Relaxed point defects in TiGe (Pnma)

Each is one defect in a periodic cell, named by the atoms that it adds and removes. Nearby atoms may have rearranged, and its site needn't be the most stable one. Unless it was free, the lattice is the bulk crystal's, which may come from another functional.

Tl in place of one Ti atom (Ge32Ti31Tl), relaxed in r2SCAN:
64
Lattice="0 0 10.2163 6.6886 -7.4644 -5.1082 6.6886 7.4644 5.1082" pbc="T T T"
Ti 8.814 -4.655 -1.898
Ge 6.954 -6.529 -1.662
Ge 7.035 -2.767 -1.715
Ge 3.69 -2.802 -0.796
Ge 10.359 -2.822 -0.805
Ti 5.489 -4.658 -0.706
Ti 7.89 -2.81 0.695
Ti 7.882 0.935 0.7
Ge 3.118 -0.972 0.808
Ge 9.697 -0.95 0.822
Ge 6.35 -4.648 1.694
Ge 6.392 -0.961 1.759
Ti 4.568 -2.836 1.899
Ti 4.637 0.936 1.862
Ti 11.18 0.934 1.878
Ge 6.95 -6.531 3.21
Ti 8.874 -4.686 3.243
Ti 2.125 -0.936 3.206
Ti 8.851 -0.947 3.251
Ti 8.851 2.818 3.251
Ge 7.044 -2.821 3.405
Ge 7.044 0.935 3.371
Ge 7.045 4.692 3.405
Ge 3.685 0.936 4.233
Ge 3.67 -2.772 4.302
Ge 10.379 -2.793 4.312
Ge 10.36 0.935 4.295
Ti 5.471 -4.649 4.424
Ti 5.513 -0.925 4.425
Ti 12.177 -0.936 4.399
Ti 5.513 2.796 4.425
Ti 7.903 -2.794 5.824
Ti 1.173 0.935 5.781
Ti 7.89 0.935 5.796
Ti 7.903 4.665 5.824
Ge 2.991 -0.892 5.9
Ge 9.709 -0.925 5.929
Ge 2.991 2.763 5.904
Ge 9.709 2.795 5.93
Ge 6.245 -4.548 6.902
Ge 6.368 -0.925 6.853
Ti 4.559 0.934 6.929
Ge 6.368 2.794 6.853
Ge 6.249 6.422 6.898
Ti 4.47 -2.708 6.999
Ti 11.214 0.935 6.974
Ti 4.473 4.579 6.999
Ti 2.187 -0.913 8.345
Ti 8.866 -0.937 8.351
Ti 8.866 2.808 8.351
Ge 7.059 0.935 8.478
Ge 7.034 4.638 8.501
Ge 3.777 0.933 9.337
Ge 10.365 0.936 9.416
Ti 12.158 -0.945 9.528
Ti 5.536 -0.925 9.551
Ti 5.535 2.793 9.551
Tl 1.09 0.941 10.855
Ti 7.891 4.679 10.912
Ge 3.122 2.844 11.028
Ge 9.697 2.819 11.039
Ge 6.351 6.518 11.906
Ge 6.393 2.831 11.976
Ti 4.57 4.709 12.118

Tl in place of one Ge atom (Ge31Ti32Tl), relaxed in r2SCAN:
64
Lattice="0 0 10.2163 6.6886 -7.4644 -5.1082 6.6886 7.4644 5.1082" pbc="T T T"
Ti 8.94 -4.554 -1.882
Ge 7.026 -2.788 -1.74
Tl 7.06 -6.529 -1.632
Ge 3.636 -2.763 -0.821
Ge 10.407 -2.766 -0.805
Ti 5.432 -4.552 -0.652
Ti 7.881 -2.798 0.68
Ti 7.875 0.935 0.679
Ge 3.008 -0.921 0.807
Ge 9.69 -0.932 0.819
Ge 6.356 -4.66 1.736
Ge 6.358 -0.931 1.734
Ti 11.192 0.935 1.833
Ti 4.526 -2.798 1.86
Ti 4.533 0.935 1.867
Ti 8.835 -4.682 3.229
Ti 2.252 -1.04 3.226
Ti 8.847 -0.924 3.246
Ti 8.847 2.795 3.246
Ge 7.004 -6.529 3.378
Ge 7.023 -2.798 3.366
Ge 7.022 0.935 3.367
Ge 7.023 4.668 3.366
Ge 3.718 -2.827 4.303
Ge 10.325 -2.831 4.287
Ge 3.673 0.935 4.289
Ge 10.408 0.935 4.279
Ti 5.504 -4.67 4.415
Ti 5.509 -0.926 4.423
Ti 5.51 2.797 4.424
Ti 12.121 -1.041 4.456
Ti 7.877 -2.792 5.793
Ti 7.877 0.935 5.789
Ti 7.877 4.662 5.793
Ge 3.039 -0.951 5.919
Ge 9.695 -0.926 5.919
Ge 3.04 2.822 5.919
Ge 9.695 2.797 5.919
Ti 1.283 0.935 5.968
Ge 6.351 -4.646 6.827
Ge 6.359 -0.93 6.847
Ge 6.359 2.8 6.848
Ge 6.351 6.517 6.827
Ti 4.536 -2.798 6.992
Ti 4.541 0.935 6.978
Ti 11.22 0.935 6.982
Ti 4.536 4.668 6.992
Ti 2.146 -0.912 8.337
Ti 8.849 -0.926 8.346
Ti 8.85 2.797 8.346
Ge 7.027 0.935 8.475
Ge 7.026 4.658 8.476
Ge 3.68 0.935 9.395
Ge 10.365 0.935 9.399
Ti 5.499 -0.924 9.526
Ti 12.193 -0.924 9.524
Ti 5.499 2.795 9.526
Ti 1.186 0.935 10.852
Ti 7.881 4.668 10.896
Ge 3.008 2.791 11.023
Ge 9.69 2.803 11.035
Ge 6.357 2.801 11.95
Ge 6.355 6.53 11.952
Ti 4.526 4.668 12.077
